Crystal record: As2Sb2S3 (R-3m)

This crystal was built from Bi2Sb2S3 (R-3m; itself a constructed crystal) by replacing Bi by As.

Our DFT code relaxed the cell in rVV10, with our DFT code's soft PAW datasets, plane waves to 420 eV, Gaussian smearing of 0.1 eV. A copy was also relaxed with the hybrid HSE06+D3(BJ) (our DFT code).

Computing times, on virtual CPUs of a shared AMD EPYC server
Method | k-points | One run
rVV10 (our DFT code) | 10×10×10 | 70 s on 1 CPU
r2SCAN+D3(BJ) (our DFT code) | 10×10×10 | 61 s on 1 CPU
TASK (VASP) | 10×10×10 | not given
HISS (our DFT code) | 6×6×6 | 86 s on 4 CPUs
HSE06+D3(BJ) (our DFT code) | 10×10×10 | 67 s on 16 CPUs
One run is the wall time to compute the 7-atom cell from scratch, at fixed geometry with those k-points, plus any analysis of its bands, orbitals and charges, which differs between methods.

A machine-learned potential finds that this structure, once disturbed, distorts and gains at least 33 meV per atom. rVV10: This metal's shear constants change too much with the k-mesh or smearing to give. The formation energy's elemental references include the S8 molecule. HSE06+D3(BJ) (our DFT code): In tests on layered crystals, this functional made a layer's own lattice about 1% too small, and put the layers about 3% too close. HSE06+D3(BJ) tends to make a metal's bands too wide and its moments too large, so a GGA is often nearer to measurement. The density of states is a broadened average over interpolated bands, and can be 20% or more from the value at the Fermi level itself. The geometry comes from the rVV10 functional, which tends to make lattice constants too large, by up to about 3%.

data_As2Sb2S3
_symmetry_space_group_name_H-M 'R-3m'
_symmetry_Int_Tables_number 166
_cell_length_a 3.915
_cell_length_b 3.915
_cell_length_c 38.481
_cell_angle_alpha 90
_cell_angle_beta 90
_cell_angle_gamma 120
loop_
_atom_site_label
_atom_site_fract_x
_atom_site_fract_y
_atom_site_fract_z
S1 0 0 0
S2 0 0 0.4092
Sb1 0 0 0.1438
As1 0 0 0.2913

Property | Method and value
Formation energy (eV/atom) | rVV10 gives −0.086, HSE06+D3(BJ) gives −0.024
Volume per atom (Å³) | rVV10 gives 24.33, HSE06+D3(BJ) gives 21.52
Bulk modulus (GPa) | rVV10 gives 41
Density of states at E_F (states/eV per atom) | rVV10 gives 0.16, HSE06+D3(BJ) gives 0.08

It has no band gap in rVV10, and the states at the Fermi level are mainly As p and Sb p. It has none in HSE06+D3(BJ) either.

At 0 K, rVV10 finds it unstable, with imaginary vibration at the zone centre (down to 84i cm⁻¹), though local-orbital LDA in the program SIESTA finds no imaginary vibration at the zone centre.